Relaxed structures: Fm-3m YSb(100) on Fm-3m TiN(100)

4 cells of YSb(100) on 9 of TiN(100), with [01-1] along [011]; the film is strained by +2.5% and +2.5% in the plane and −0.5% along its normal. The learned potential PET-MAD placed the film on the substrate, for up to three pairs of terminations. DFT then relaxed up to 6 Å on each side of the interface, with the rest of the substrate held and the rest of the film rigid, and the same atoms of each slab alone.

The interface (54 N, 16 Sb, 54 Ti and 16 Y atoms), relaxed in r2SCAN+rVV10:
140
Lattice="8.9787 0 0 0 8.9787 0 0 0 35.84" pbc="T T F"
N 0.001 0 6.508
N 2.994 0 6.508
N 5.987 0 6.508
N 0.001 2.993 6.508
N 2.994 2.993 6.508
N 5.987 2.993 6.508
N 0.001 5.985 6.508
N 2.994 5.985 6.508
N 5.987 5.985 6.508
Ti 1.496 1.494 6.69
Ti 4.489 1.494 6.69
Ti 7.482 1.494 6.69
Ti 1.496 4.487 6.69
Ti 4.489 4.487 6.69
Ti 7.482 4.487 6.69
Ti 1.496 7.48 6.69
Ti 4.489 7.48 6.69
Ti 7.482 7.48 6.69
N 1.496 1.495 8.671
N 4.489 1.495 8.671
N 7.482 1.495 8.671
Ti 2.991 2.991 8.691
Ti 5.984 2.991 8.691
Ti 8.976 2.991 8.691
N 1.496 4.488 8.671
N 4.489 4.488 8.671
N 7.482 4.488 8.671
Ti 2.991 5.984 8.691
Ti 5.984 5.984 8.691
Ti 8.976 5.984 8.691
N 1.496 7.481 8.671
N 4.489 7.481 8.671
N 7.482 7.481 8.671
Ti 2.991 8.977 8.691
Ti 5.984 8.977 8.691
Ti 8.976 8.977 8.691
Ti 1.494 1.496 10.771
Ti 4.487 1.496 10.771
Ti 7.48 1.496 10.771
N -0.001 2.992 10.801
N 2.992 2.992 10.801
N 5.985 2.992 10.801
Ti 1.494 4.489 10.771
Ti 4.487 4.489 10.771
Ti 7.48 4.489 10.771
N -0.001 5.984 10.801
N 2.992 5.984 10.801
N 5.985 5.984 10.801
Ti 1.494 7.482 10.771
Ti 4.487 7.482 10.771
Ti 7.48 7.482 10.771
N -0.001 8.977 10.801
N 2.992 8.977 10.801
N 5.985 8.977 10.801
N 1.494 1.497 12.834
N 1.495 4.488 12.834
Ti 5.984 0.001 12.919
N 4.49 1.492 12.87
N 7.478 1.492 12.87
Ti 2.993 2.992 12.882
Ti 5.984 2.992 12.909
Ti 8.975 2.992 12.882
N 4.49 4.493 12.87
N 7.478 4.493 12.87
Ti 2.991 5.987 12.905
Ti 5.984 5.984 12.919
Ti 8.977 5.987 12.905
N 1.495 7.482 12.865
N 4.494 7.482 12.899
N 7.473 7.482 12.899
Ti 2.991 8.977 12.904
Ti 8.977 8.977 12.904
Ti 1.496 1.442 14.903
Ti 1.496 4.542 14.903
Ti 4.522 1.467 14.972
Ti 7.446 1.466 14.971
N 2.993 2.992 14.959
N 5.984 2.992 15.027
N 8.976 2.992 14.959
Ti 4.522 4.518 14.972
Ti 7.446 4.518 14.972
N 3.007 5.991 15.019
N 8.962 5.991 15.019
Ti 1.495 7.481 14.979
N 3.006 8.972 15.018
N 8.962 8.972 15.018
N 5.984 6.007 15.073
Ti 4.497 7.481 15.056
Ti 7.471 7.481 15.055
N 5.984 8.956 15.072
Ti 0.032 2.992 16.892
Ti 2.958 2.992 16.893
Ti 0.044 0.057 17.037
Ti 2.946 0.057 17.038
N 1.495 1.532 16.969
Ti 5.985 2.992 17.015
N 1.495 4.453 16.97
Ti 0.044 5.927 17.038
Ti 2.946 5.928 17.039
N 1.495 7.482 17.038
N 4.457 1.525 17.107
N 7.513 1.525 17.106
N 4.457 4.459 17.109
N 7.513 4.459 17.108
Ti 5.985 0.046 17.172
Ti 5.985 5.939 17.173
N 4.433 7.482 17.363
N 7.536 7.482 17.361
Sb 1.501 0.673 19.872
Sb 1.501 5.318 19.872
Y 3.897 7.484 19.909
Y 8.082 7.484 19.91
Sb 5.989 0.795 20.024
Sb 5.989 5.196 20.025
Y 3.761 2.996 20.145
Y 8.22 2.996 20.147
Y 1.502 0.703 23.051
Y 5.991 0.717 23.089
Sb 3.729 2.995 23.104
Sb 8.253 2.995 23.104
Y 1.502 5.288 23.051
Y 5.99 5.273 23.089
Sb 3.749 7.485 23.056
Sb 8.233 7.484 23.056
Sb 1.501 0.751 26.114
Sb 5.99 0.751 26.114
Sb 1.501 5.24 26.114
Sb 5.99 5.24 26.114
Y 3.749 2.997 26.185
Y 8.239 2.997 26.185
Y 3.749 7.486 26.185
Y 8.239 7.486 26.185
Y 1.497 0.752 29.087
Y 5.987 0.752 29.087
Y 1.497 5.241 29.087
Y 5.987 5.241 29.087
Sb 3.743 2.995 29.312
Sb 8.232 2.995 29.312
Sb 3.743 7.485 29.312
Sb 8.232 7.485 29.312

The strained slab of Fm-3m YSb(100) alone (16 Sb and 16 Y atoms), relaxed in r2SCAN+rVV10:
32
Lattice="8.9787 0 0 0 8.9787 0 0 0 23.04" pbc="T T F"
Sb 1.511 0.747 6.806
Sb 6 0.747 6.806
Sb 1.511 5.237 6.806
Sb 6 5.237 6.806
Y 3.756 2.993 7.031
Y 8.246 2.992 7.031
Y 3.755 7.482 7.031
Y 8.244 7.481 7.031
Y 1.513 0.746 9.937
Y 6.003 0.746 9.937
Y 1.513 5.236 9.937
Y 6.003 5.236 9.937
Sb 3.757 2.991 10.023
Sb 8.247 2.991 10.023
Sb 3.757 7.48 10.023
Sb 8.247 7.48 10.023
Sb 1.514 0.743 13.025
Sb 6.003 0.743 13.025
Sb 1.514 5.232 13.025
Sb 6.003 5.232 13.025
Y 3.763 2.989 13.095
Y 8.252 2.989 13.095
Y 3.763 7.478 13.095
Y 8.252 7.478 13.095
Y 1.511 0.744 15.998
Y 6 0.744 15.998
Y 1.511 5.233 15.998
Y 6 5.233 15.998
Sb 3.756 2.987 16.223
Sb 8.246 2.987 16.223
Sb 3.756 7.476 16.223
Sb 8.246 7.476 16.223
